Relaxed point defects in CsDyH2C2SO9 (P21/c)

Each is one defect in a periodic cell, named by the atoms that it adds and removes. Nearby atoms may have rearranged, and its site needn't be the most stable one. Unless it was free, the lattice is the bulk crystal's, which may come from another functional.

N in place of one C atom (C15Cs8Dy8H16NO72S8, charge +1), loosely relaxed in r2SCAN:
128
Lattice="-5.2818 0 -8.8303 0 -11.9185 0 -11.0021 0 8.8376" pbc="T T T"
Cs -5.043 -9.731 -7.97
O -5.133 -4.606 -7.689
O -4.658 -0.734 -7.216
O -7.364 -6.775 -6.095
O -3.742 -6.33 -5.713
O -6.857 -10.597 -5.491
Cs -6.967 -3.882 -5.221
O -4.429 -1.988 -5.163
H -3.838 -10.312 -4.999
H -3.116 -8.929 -4.914
C -6.283 -11.359 -4.675
C -3.144 -6.474 -4.623
O -8.285 -0.7 -4.496
O -5.093 -11.261 -4.26
C -10.281 -5.446 -4.219
C -7.098 -0.593 -4.073
H -10.317 -3.001 -3.911
O -11.464 -7.472 -3.777
O -3.295 -7.419 -3.787
H -9.578 -1.63 -3.797
O -8.974 -9.947 -3.644
Cs -6.45 -8.057 -3.605
O -10.258 -2.193 -3.363
O -6.524 -1.346 -3.247
O -9.689 -5.587 -3.124
Dy -4.132 -1.187 -3.064
O -10.737 -11.412 -2.959
Dy -12.342 -1.117 -2.888
O -2.728 -11.385 -2.82
O -6.068 -5.192 -2.72
O -12.726 -3.349 -2.632
O -4.542 -3.331 -2.583
S -9.693 -10.488 -2.452
S -1.597 -10.482 -2.472
S -13.287 -4.511 -1.909
S -5.116 -4.498 -1.874
O -10.335 -9.359 -1.756
O -2.156 -9.297 -1.791
O -8.768 -11.181 -1.579
Dy -2.468 -7.041 -1.556
Dy -10.662 -7.086 -1.521
O -12.178 -5.414 -1.523
O -4.006 -5.397 -1.492
O -13.273 -11.5 -1.313
O -5.242 -11.506 -1.27
O -4.611 -8.061 -1.118
O -8.291 -7.314 -1.149
O -12.77 -8.113 -1.048
Cs -8.411 -2.194 -0.825
O -13.93 -4.016 -0.667
O -3.394 -1.398 -0.658
H -4.48 -8.84 -0.56
H -13.432 -7.543 -0.589
H -5.287 -7.512 -0.643
O -5.766 -4.007 -0.639
O -11.522 -1.472 -0.636
H -12.712 -8.926 -0.509
C -7.728 -6.557 -0.318
C -15.861 -6.503 -0.286
C -12.725 -11.379 -0.192
N -4.673 -11.379 -0.19
O -9.738 -5.301 -0.153
O -1.593 -5.256 -0.133
O -6.543 -6.655 0.112
O -14.684 -6.616 0.154
C -11.704 -0.54 0.207
C -3.486 -0.522 0.199
C -8.561 -5.416 0.285
C -0.411 -5.359 0.304
H -3.676 -3.058 0.529
H -11.717 -2.992 0.511
O -4.924 -10.486 0.629
O -2.374 -7.892 0.616
H -10.997 -4.376 0.59
H -2.859 -4.383 0.615
O -12.913 -10.45 0.654
O -10.511 -7.891 0.664
Cs -8.045 -9.712 0.934
O -8 -4.668 1.128
O -11.657 -3.805 1.05
O -3.533 -3.836 1.092
O -2.952 -0.208 1.248
O -11.148 -0.415 1.324
O -12.256 -6.501 1.544
O -4.144 -6.549 1.521
Dy -5.665 -4.875 1.541
Dy -13.767 -4.83 1.516
O -7.425 -0.701 1.599
O -14.095 -2.56 1.765
O -6.002 -2.632 1.803
S -11.146 -7.407 1.913
S -3.026 -7.45 1.867
O -3.586 -8.654 2.527
S -14.727 -1.436 2.479
S -6.53 -1.43 2.478
O -11.702 -8.576 2.629
O -10.177 -6.717 2.744
O -5.377 -0.565 2.847
Dy -12.085 -10.802 2.903
O -13.674 -0.52 2.982
Dy -3.945 -10.789 3.094
O -6.621 -6.381 3.126
O -9.731 -10.584 3.309
O -6.04 -9.766 3.439
O -14.179 -9.742 3.382
Cs -9.763 -3.827 3.573
O -7.215 -1.851 3.717
O -12.96 -4.45 3.77
O -4.842 -4.503 3.774
H -6.736 -10.326 3.868
H -6.026 -8.937 3.965
C -9.161 -11.338 4.14
C -6.031 -6.52 4.223
O -11.156 -0.695 4.269
O -7.983 -11.22 4.58
C -13.114 -5.4 4.601
C -9.98 -0.58 4.717
H -13.074 -3.009 4.844
H -12.368 -1.615 4.961
O -11.947 -10.043 5.114
Cs -9.372 -8.099 5.266
O -13.059 -2.187 5.384
O -9.417 -1.335 5.55
O -12.526 -5.535 5.699
O -8.967 -5.212 6.091
O -11.662 -11.179 7.226
O -11.138 -7.253 7.702
Cs -11.169 -2.176 7.943

N in place of one C atom (C15Cs8Dy8H16NO72S8, charge -1), relaxed in r2SCAN:
128
Lattice="-5.2818 0 -8.8303 0 -11.9185 0 -11.0021 0 8.8376" pbc="T T T"
Cs -5.132 -9.823 -7.926
O -5.133 -4.646 -7.685
O -4.597 -0.778 -7.237
O -7.312 -6.688 -6.056
O -3.712 -6.381 -5.724
O -6.887 -10.562 -5.574
Cs -6.954 -3.721 -5.213
O -4.371 -1.961 -5.135
H -3.95 -10.424 -5.044
H -3.196 -9.04 -4.909
N -6.354 -11.472 -4.708
C -3.142 -6.517 -4.615
O -8.319 -0.641 -4.581
O -5.087 -11.231 -4.233
C -10.271 -5.408 -4.213
C -7.091 -0.507 -4.158
H -10.243 -2.906 -3.944
O -11.485 -7.409 -3.764
O -3.322 -7.448 -3.773
H -9.505 -1.518 -3.84
O -9.088 -9.95 -3.715
Cs -6.436 -8.31 -3.592
O -2.145 -2.16 -3.372
O -10.198 -2.095 -3.402
O -6.549 -1.303 -3.288
O -9.702 -5.544 -3.104
O -2.668 -11.375 -2.885
O -10.845 -11.348 -2.878
Dy -12.324 -1.113 -2.907
Dy -4.298 -1.07 -2.94
O -6.1 -5.266 -2.748
O -4.608 -3.376 -2.659
O -12.693 -3.348 -2.59
S -1.562 -10.471 -2.516
S -9.733 -10.449 -2.488
S -13.288 -4.513 -1.903
S -5.151 -4.535 -1.929
O -10.313 -9.29 -1.768
O -2.115 -9.304 -1.794
O -8.794 -11.147 -1.631
Dy -10.64 -7.072 -1.517
Dy -2.506 -7.08 -1.512
O -12.198 -5.427 -1.491
O -4.026 -5.42 -1.53
O -13.316 -11.541 -1.299
O -5.199 -11.485 -1.262
O -8.278 -7.286 -1.141
O -12.745 -8.122 -1.024
O -4.592 -8.128 -1.019
Cs -8.294 -2.115 -0.919
O -13.973 -4.038 -0.679
O -5.799 -4.049 -0.682
O -3.461 -1.507 -0.675
H -13.418 -7.563 -0.567
H -5.27 -7.56 -0.584
O -11.506 -1.473 -0.642
H -12.692 -8.942 -0.495
H -4.532 -8.933 -0.461
C -15.863 -6.545 -0.28
C -7.72 -6.534 -0.302
C -12.74 -11.397 -0.195
C -4.576 -11.372 -0.183
O -9.728 -5.272 -0.155
O -1.58 -5.269 -0.156
O -14.684 -6.656 0.161
O -6.547 -6.65 0.153
C -3.581 -0.57 0.176
C -11.689 -0.535 0.195
C -8.548 -5.38 0.285
C -0.408 -5.393 0.301
H -11.726 -2.987 0.5
H -3.592 -2.983 0.472
O -12.921 -10.459 0.641
H -10.997 -4.365 0.571
H -2.862 -4.359 0.588
O -4.677 -10.421 0.656
O -10.441 -7.887 0.685
O -2.319 -7.863 0.683
Cs -7.855 -9.789 0.844
O -11.67 -3.807 1.03
O -3.53 -3.785 1.032
O -7.992 -4.627 1.125
O -2.981 -0.472 1.27
O -11.114 -0.39 1.299
O -12.217 -6.5 1.497
O -4.081 -6.473 1.524
Dy -13.773 -4.859 1.524
Dy -5.622 -4.836 1.511
O -7.559 -0.778 1.666
O -14.111 -2.652 1.793
O -6.012 -2.614 1.801
S -11.128 -7.416 1.91
S -2.979 -7.385 1.926
S -14.691 -1.478 2.487
S -6.586 -1.449 2.511
O -11.726 -8.584 2.589
O -3.559 -8.545 2.623
O -10.2 -6.733 2.792
Dy -12.109 -10.817 2.907
Dy -3.835 -10.83 2.917
O -13.577 -0.59 2.896
O -5.498 -0.528 2.886
O -6.603 -6.339 3.119
O -9.727 -10.598 3.284
O -14.235 -9.846 3.38
O -6.011 -9.755 3.354
Cs -9.803 -3.8 3.559
H -6.663 -10.325 3.82
O -12.927 -4.52 3.769
O -4.812 -4.473 3.777
O -7.234 -1.944 3.753
H -5.937 -8.953 3.903
C -9.162 -11.35 4.12
C -6.027 -6.475 4.224
O -11.168 -0.692 4.281
O -7.982 -11.236 4.556
C -13.102 -5.454 4.612
C -9.988 -0.581 4.716
H -13.22 -2.967 4.923
H -12.484 -1.599 5.002
O -11.925 -9.977 5.075
Cs -9.337 -8.135 5.28
O -9.422 -1.335 5.55
O -12.521 -5.589 5.715
O -8.935 -5.201 6.049
O -11.591 -11.16 7.152
O -11.138 -7.293 7.708
Cs -11.296 -2.147 7.982

N in place of one C atom (C15Cs8Dy8H16NO72S8, atomic moments summing to 0.8 μB), loosely relaxed in r2SCAN:
128
Lattice="-5.2818 0 -8.8303 0 -11.9185 0 -11.0021 0 8.8376" pbc="T T T"
Cs -5.062 -9.772 -8
O -5.138 -4.625 -7.686
O -4.665 -0.76 -7.178
O -7.339 -6.721 -6.059
O -3.737 -6.348 -5.705
O -6.85 -10.59 -5.541
Cs -6.952 -3.822 -5.246
O -4.391 -1.929 -5.082
H -3.842 -10.323 -4.999
H -3.121 -8.943 -4.919
C -6.296 -11.341 -4.699
C -3.153 -6.487 -4.605
O -8.302 -0.691 -4.565
O -5.121 -11.227 -4.249
C -10.271 -5.432 -4.224
C -7.127 -0.574 -4.116
H -10.301 -2.977 -3.905
O -11.484 -7.439 -3.781
O -3.323 -7.431 -3.772
H -9.578 -1.599 -3.818
O -9.037 -9.987 -3.747
Cs -6.47 -8.105 -3.57
O -10.241 -2.168 -3.36
O -2.104 -2.157 -3.375
O -6.571 -1.323 -3.271
O -9.688 -5.571 -3.123
O -10.799 -11.388 -2.918
O -2.685 -11.364 -2.883
Dy -12.346 -1.117 -2.896
Dy -4.208 -1.119 -2.902
O -6.095 -5.205 -2.756
O -4.572 -3.352 -2.609
O -12.727 -3.349 -2.607
S -9.704 -10.473 -2.516
S -1.564 -10.471 -2.508
S -13.296 -4.511 -1.893
S -5.147 -4.515 -1.902
O -10.292 -9.315 -1.811
O -2.108 -9.296 -1.797
O -8.76 -11.157 -1.652
Dy -10.651 -7.08 -1.524
Dy -2.498 -7.068 -1.514
O -12.192 -5.42 -1.505
O -4.046 -5.422 -1.502
O -5.203 -11.567 -1.269
O -13.3 -11.511 -1.301
O -8.288 -7.297 -1.142
O -12.761 -8.118 -1.046
O -4.591 -8.141 -1.044
Cs -8.363 -2.143 -0.821
O -13.942 -4.025 -0.65
O -5.808 -4.031 -0.667
O -3.404 -1.443 -0.655
H -5.263 -7.582 -0.587
H -13.422 -7.547 -0.585
O -11.528 -1.479 -0.633
H -4.519 -8.958 -0.507
H -12.705 -8.931 -0.505
C -15.863 -6.522 -0.278
C -7.728 -6.545 -0.303
N -4.541 -11.455 -0.164
C -12.728 -11.382 -0.193
O -9.74 -5.287 -0.155
O -1.593 -5.264 -0.137
O -6.549 -6.656 0.137
O -14.685 -6.634 0.165
C -11.7 -0.539 0.203
C -3.552 -0.505 0.185
C -8.562 -5.398 0.287
C -0.415 -5.376 0.304
H -11.72 -2.988 0.514
H -3.625 -2.978 0.498
O -12.9 -10.442 0.644
O -4.745 -10.44 0.643
H -11.005 -4.373 0.594
H -2.873 -4.344 0.588
O -10.486 -7.893 0.659
O -2.325 -7.882 0.673
Cs -7.899 -9.773 0.833
O -3.543 -3.783 1.046
O -8.005 -4.649 1.129
O -11.665 -3.801 1.055
O -11.126 -0.409 1.31
O -2.962 -0.323 1.275
O -12.235 -6.501 1.518
O -4.096 -6.496 1.501
Dy -5.644 -4.852 1.514
Dy -13.774 -4.84 1.535
O -7.532 -0.754 1.674
O -14.136 -2.606 1.822
O -6.027 -2.621 1.797
S -11.13 -7.41 1.902
S -2.998 -7.405 1.904
S -6.576 -1.451 2.514
S -14.725 -1.447 2.524
O -11.699 -8.572 2.618
O -3.581 -8.574 2.595
O -10.17 -6.718 2.742
Dy -12.078 -10.804 2.907
Dy -3.933 -10.805 2.904
O -5.456 -0.556 2.888
O -13.63 -0.533 2.927
O -6.609 -6.361 3.112
O -9.712 -10.601 3.28
O -14.183 -9.754 3.377
O -6.036 -9.765 3.372
Cs -9.786 -3.816 3.581
H -6.707 -10.334 3.821
O -12.943 -4.479 3.79
O -4.818 -4.49 3.772
O -7.223 -1.931 3.758
H -5.986 -8.953 3.915
C -9.153 -11.35 4.122
C -6.028 -6.498 4.215
O -11.168 -0.686 4.276
O -7.974 -11.238 4.561
C -13.116 -5.421 4.625
C -9.99 -0.574 4.715
H -13.156 -2.968 4.918
H -12.435 -1.588 5.014
O -11.913 -9.999 5.085
Cs -9.356 -8.106 5.258
O -9.431 -1.322 5.558
O -12.535 -5.559 5.727
O -8.973 -5.204 6.097
O -11.616 -11.169 7.176
O -11.137 -7.272 7.71
Cs -11.24 -2.152 8.001

N in place of one C atom (C15Cs8Dy8H16NO72S8, charge +1), loosely relaxed in HSE06:
128
Lattice="-5.2818 0 -8.8303 0 -11.9185 0 -11.0021 0 8.8376" pbc="T T T"
Cs -5.055 -9.759 -7.958
O -5.128 -4.598 -7.719
O -4.633 -0.773 -7.221
O -7.404 -6.822 -6.055
O -3.751 -6.283 -5.701
O -6.853 -10.579 -5.456
Cs -6.955 -3.904 -5.258
O -4.403 -1.963 -5.153
H -3.839 -10.296 -4.974
H -3.125 -8.917 -4.924
C -6.282 -11.35 -4.656
C -3.153 -6.452 -4.621
O -8.27 -0.701 -4.524
O -5.103 -11.254 -4.229
C -10.272 -5.467 -4.219
C -7.094 -0.599 -4.091
H -10.311 -3.011 -3.904
O -11.496 -7.454 -3.782
O -3.317 -7.395 -3.798
H -9.578 -1.643 -3.826
O -9.001 -9.972 -3.653
Cs -6.466 -8.026 -3.569
O -10.252 -2.195 -3.375
O -6.523 -1.361 -3.281
O -9.68 -5.633 -3.134
Dy -4.129 -1.184 -3.058
O -10.759 -11.4 -2.929
Dy -12.346 -1.12 -2.885
O -2.73 -11.382 -2.805
O -6.035 -5.138 -2.76
O -12.693 -3.33 -2.573
S -9.715 -10.475 -2.455
S -1.603 -10.483 -2.484
O -4.514 -3.305 -2.531
S -13.265 -4.506 -1.904
S -5.102 -4.488 -1.878
O -10.344 -9.335 -1.788
O -2.154 -9.285 -1.842
O -8.798 -11.149 -1.573
Dy -2.461 -7.037 -1.56
Dy -10.66 -7.083 -1.525
O -12.172 -5.418 -1.536
O -4.005 -5.394 -1.516
O -13.315 -11.572 -1.289
O -5.263 -11.587 -1.243
O -4.604 -8.052 -1.097
O -8.298 -7.323 -1.117
O -12.766 -8.118 -1.042
Cs -8.402 -2.174 -0.843
O -13.925 -4.056 -0.668
H -4.472 -8.837 -0.555
H -13.419 -7.557 -0.568
H -5.275 -7.513 -0.614
O -5.763 -4.044 -0.642
O -11.468 -1.436 -0.63
O -3.352 -1.371 -0.638
H -12.712 -8.938 -0.522
C -7.737 -6.563 -0.297
C -15.859 -6.516 -0.271
C -12.754 -11.408 -0.186
N -4.683 -11.414 -0.188
O -9.727 -5.286 -0.181
O -1.571 -5.246 -0.165
O -6.565 -6.665 0.144
O -14.696 -6.631 0.183
C -11.676 -0.51 0.2
C -3.464 -0.483 0.197
C -8.563 -5.403 0.27
C -0.403 -5.354 0.284
H -3.68 -3.061 0.521
H -11.719 -2.981 0.523
O -12.966 -10.486 0.646
O -4.945 -10.515 0.601
O -2.377 -7.85 0.624
H -11.012 -4.363 0.569
H -2.87 -4.381 0.585
O -10.517 -7.85 0.666
Cs -8.079 -9.742 0.953
O -11.663 -3.801 1.044
O -8.005 -4.654 1.105
O -3.539 -3.845 1.07
O -2.933 -0.141 1.235
O -11.109 -0.343 1.3
O -4.158 -6.559 1.545
Dy -5.672 -4.88 1.546
Dy -13.771 -4.833 1.523
O -12.265 -6.498 1.557
O -7.4 -0.733 1.579
O -14.084 -2.586 1.799
S -3.045 -7.458 1.872
S -11.168 -7.41 1.91
O -5.998 -2.647 1.855
O -3.603 -8.682 2.478
S -14.706 -1.452 2.482
S -6.518 -1.429 2.483
O -11.734 -8.593 2.573
O -10.221 -6.755 2.776
O -5.369 -0.565 2.824
Dy -12.085 -10.799 2.898
O -13.657 -0.53 2.95
Dy -3.943 -10.793 3.093
O -6.637 -6.35 3.139
O -9.734 -10.567 3.345
O -14.188 -9.738 3.391
O -6.049 -9.774 3.451
Cs -9.751 -3.849 3.543
O -7.209 -1.799 3.723
O -12.927 -4.468 3.777
O -4.821 -4.526 3.787
H -6.741 -10.322 3.892
H -6.039 -8.938 3.959
C -9.168 -11.327 4.161
C -6.048 -6.51 4.227
O -11.143 -0.708 4.238
O -8.004 -11.206 4.616
C -13.097 -5.41 4.6
C -9.979 -0.591 4.694
H -13.066 -3.016 4.856
H -12.367 -1.625 4.939
O -11.95 -10.085 5.102
Cs -9.385 -8.074 5.294
O -13.054 -2.186 5.376
O -9.416 -1.354 5.51
O -12.511 -5.566 5.689
O -8.925 -5.169 6.058
O -11.679 -11.149 7.235
O -11.133 -7.266 7.725
Cs -11.132 -2.148 7.922

N in place of one C atom (C15Cs8Dy8H16NO72S8, atomic moments summing to 0.8 μB), loosely relaxed in HSE06:
128
Lattice="-5.2818 0 -8.8303 0 -11.9185 0 -11.0021 0 8.8376" pbc="T T T"
Cs -5.088 -9.801 -7.975
O -5.14 -4.619 -7.71
O -4.64 -0.786 -7.189
O -7.383 -6.75 -6.024
O -3.752 -6.305 -5.694
O -6.855 -10.571 -5.503
Cs -6.936 -3.835 -5.279
O -4.374 -1.891 -5.08
H -3.848 -10.312 -4.977
H -3.135 -8.936 -4.927
C -6.299 -11.33 -4.679
C -3.169 -6.472 -4.604
O -8.287 -0.7 -4.601
O -5.135 -11.216 -4.219
C -10.255 -5.447 -4.224
C -7.125 -0.583 -4.141
H -10.286 -2.983 -3.898
O -11.503 -7.416 -3.788
O -3.352 -7.409 -3.78
H -9.571 -1.607 -3.844
O -9.054 -10.024 -3.748
Cs -6.484 -8.083 -3.539
O -10.227 -2.166 -3.371
O -2.093 -2.151 -3.386
O -6.567 -1.338 -3.314
O -9.673 -5.612 -3.132
O -10.817 -11.378 -2.886
O -2.704 -11.357 -2.857
Dy -12.348 -1.119 -2.888
Dy -4.211 -1.119 -2.896
O -6.052 -5.17 -2.791
S -9.722 -10.468 -2.515
S -1.585 -10.467 -2.507
O -12.694 -3.329 -2.545
O -4.543 -3.331 -2.547
O -10.29 -9.287 -1.856
S -13.274 -4.508 -1.888
S -5.128 -4.513 -1.901
O -2.12 -9.272 -1.845
O -8.784 -11.133 -1.643
Dy -10.642 -7.075 -1.52
Dy -2.492 -7.067 -1.509
O -12.185 -5.425 -1.516
O -4.042 -5.428 -1.518
O -13.341 -11.591 -1.277
O -5.229 -11.642 -1.242
O -8.285 -7.302 -1.115
O -4.587 -8.153 -1.028
O -12.756 -8.126 -1.037
Cs -8.329 -2.116 -0.85
O -13.94 -4.062 -0.653
O -5.809 -4.072 -0.674
H -13.409 -7.564 -0.565
H -5.251 -7.602 -0.561
O -11.471 -1.44 -0.627
O -3.353 -1.413 -0.647
H -4.523 -8.976 -0.506
H -12.704 -8.946 -0.514
C -7.727 -6.55 -0.284
C -15.867 -6.532 -0.261
N -4.563 -11.485 -0.158
C -12.757 -11.414 -0.189
O -9.724 -5.271 -0.182
O -1.58 -5.253 -0.167
O -6.562 -6.666 0.167
O -14.702 -6.649 0.192
C -11.669 -0.506 0.198
C -3.53 -0.482 0.182
C -8.559 -5.388 0.27
C -0.414 -5.37 0.287
H -11.722 -2.973 0.522
H -3.624 -2.966 0.5
O -12.956 -10.481 0.636
O -4.788 -10.48 0.633
H -11.018 -4.355 0.574
H -2.884 -4.33 0.565
O -10.488 -7.857 0.663
O -2.322 -7.84 0.682
Cs -7.924 -9.806 0.851
O -11.671 -3.793 1.046
O -3.548 -3.777 1.032
O -8.002 -4.638 1.103
O -11.085 -0.329 1.286
O -2.937 -0.265 1.257
O -12.242 -6.495 1.529
O -4.101 -6.489 1.513
Dy -5.653 -4.853 1.512
Dy -13.784 -4.844 1.531
O -7.502 -0.783 1.658
O -6.015 -2.645 1.843
S -11.151 -7.412 1.899
S -3.017 -7.405 1.904
O -14.138 -2.634 1.867
O -3.607 -8.59 2.54
S -14.707 -1.451 2.523
S -6.555 -1.456 2.512
O -11.731 -8.59 2.556
O -10.214 -6.753 2.775
Dy -12.075 -10.801 2.896
Dy -3.932 -10.802 2.898
O -5.441 -0.561 2.86
O -13.611 -0.542 2.894
O -6.615 -6.319 3.122
O -9.716 -10.579 3.32
O -14.195 -9.754 3.385
O -6.051 -9.768 3.384
Cs -9.773 -3.838 3.548
H -6.715 -10.326 3.848
O -12.923 -4.502 3.799
O -4.79 -4.511 3.781
O -7.204 -1.892 3.759
H -6.002 -8.949 3.909
C -9.158 -11.337 4.145
C -6.036 -6.482 4.216
O -11.151 -0.698 4.239
O -7.992 -11.226 4.598
C -13.108 -5.437 4.625
C -9.985 -0.586 4.692
H -13.143 -2.97 4.925
H -12.429 -1.594 4.987
O -11.931 -10.039 5.085
Cs -9.372 -8.084 5.29
O -9.427 -1.344 5.517
O -12.53 -5.6 5.718
O -8.929 -5.166 6.065
O -11.65 -11.144 7.193
O -11.141 -7.282 7.736
Cs -11.214 -2.124 7.98

N in place of one C atom (C15Cs8Dy8H16NO72S8, charge -1), loosely relaxed in HSE06:
128
Lattice="-5.2818 0 -8.8303 0 -11.9185 0 -11.0021 0 8.8376" pbc="T T T"
Cs -5.15 -9.859 -7.98
O -5.132 -4.635 -7.714
O -4.62 -0.803 -7.17
O -7.383 -6.722 -5.973
O -3.748 -6.328 -5.698
O -6.854 -10.541 -5.512
Cs -6.925 -3.787 -5.312
H -3.863 -10.337 -4.991
O -4.341 -1.877 -5.043
H -3.147 -8.963 -4.944
C -6.303 -11.312 -4.694
C -3.175 -6.496 -4.601
O -8.293 -0.684 -4.632
O -5.142 -11.202 -4.23
C -10.23 -5.418 -4.222
C -7.131 -0.571 -4.17
H -10.254 -2.937 -3.885
O -9.099 -10.015 -3.807
O -11.503 -7.37 -3.78
O -3.372 -7.428 -3.776
H -9.547 -1.558 -3.849
Cs -6.47 -8.139 -3.498
O -10.199 -2.117 -3.363
O -2.097 -2.156 -3.334
O -6.581 -1.339 -3.349
O -9.661 -5.582 -3.123
O -10.861 -11.337 -2.883
O -2.682 -11.345 -2.877
Dy -12.34 -1.106 -2.888
O -6.045 -5.207 -2.832
Dy -4.251 -1.084 -2.764
S -9.735 -10.444 -2.561
O -4.553 -3.362 -2.563
S -1.567 -10.463 -2.53
O -12.682 -3.322 -2.526
O -10.273 -9.256 -1.881
S -13.267 -4.505 -1.882
S -5.138 -4.542 -1.926
O -2.078 -9.272 -1.843
O -8.793 -11.119 -1.701
Dy -10.623 -7.061 -1.523
Dy -2.507 -7.099 -1.485
O -4.056 -5.461 -1.526
O -12.179 -5.419 -1.499
O -5.277 -11.711 -1.25
O -13.352 -11.601 -1.268
O -8.275 -7.286 -1.107
O -4.544 -8.224 -0.951
O -12.74 -8.126 -1.031
Cs -8.23 -2.047 -0.865
O -13.952 -4.069 -0.655
O -5.843 -4.118 -0.704
H -13.398 -7.568 -0.562
O -3.361 -1.461 -0.628
O -11.458 -1.432 -0.633
H -12.689 -8.945 -0.508
H -5.208 -7.66 -0.509
H -4.514 -9.07 -0.417
C -15.86 -6.546 -0.263
C -7.718 -6.542 -0.267
N -4.518 -11.528 -0.152
C -12.758 -11.415 -0.187
O -9.714 -5.259 -0.175
O -1.565 -5.251 -0.187
O -14.694 -6.659 0.193
O -6.56 -6.669 0.196
C -11.657 -0.499 0.192
C -3.558 -0.448 0.17
C -8.548 -5.372 0.278
C -0.407 -5.379 0.276
H -3.595 -2.88 0.436
H -2.903 -4.279 0.527
H -11.722 -2.97 0.518
O -12.954 -10.48 0.635
O -4.742 -10.43 0.617
H -11.011 -4.347 0.573
O -10.461 -7.854 0.667
O -2.26 -7.8 0.721
Cs -7.789 -9.869 0.766
O -11.672 -3.79 1.041
O -3.561 -3.709 0.974
O -7.994 -4.619 1.108
O -11.067 -0.315 1.275
O -2.889 -0.239 1.251
O -12.229 -6.499 1.511
O -4.052 -6.437 1.497
Dy -13.783 -4.855 1.539
Dy -5.623 -4.822 1.496
O -7.567 -0.809 1.714
O -6.036 -2.635 1.839
S -11.143 -7.416 1.895
S -2.993 -7.371 1.925
O -14.141 -2.662 1.896
O -11.73 -8.595 2.543
O -3.617 -8.541 2.545
S -6.574 -1.459 2.533
S -14.692 -1.464 2.551
Dy -3.911 -10.806 2.754
O -10.221 -6.756 2.787
Dy -12.075 -10.811 2.894
O -13.572 -0.565 2.877
O -5.479 -0.546 2.868
O -6.591 -6.28 3.121
O -9.711 -10.583 3.312
O -6.062 -9.742 3.33
O -14.205 -9.781 3.37
Cs -9.78 -3.825 3.553
H -6.696 -10.306 3.823
O -12.901 -4.548 3.795
O -4.751 -4.488 3.78
O -7.187 -1.924 3.793
H -5.971 -8.937 3.867
C -9.154 -11.339 4.14
C -6.019 -6.445 4.217
O -11.147 -0.7 4.234
O -7.99 -11.226 4.596
C -13.102 -5.473 4.628
C -9.982 -0.586 4.69
H -13.196 -2.964 4.973
H -12.462 -1.602 5.007
O -11.928 -10.016 5.056
Cs -9.35 -8.097 5.283
O -9.425 -1.34 5.52
O -12.529 -5.641 5.723
O -8.905 -5.162 6.052
O -11.608 -11.141 7.143
O -11.131 -7.297 7.735
Cs -11.31 -2.091 8.03
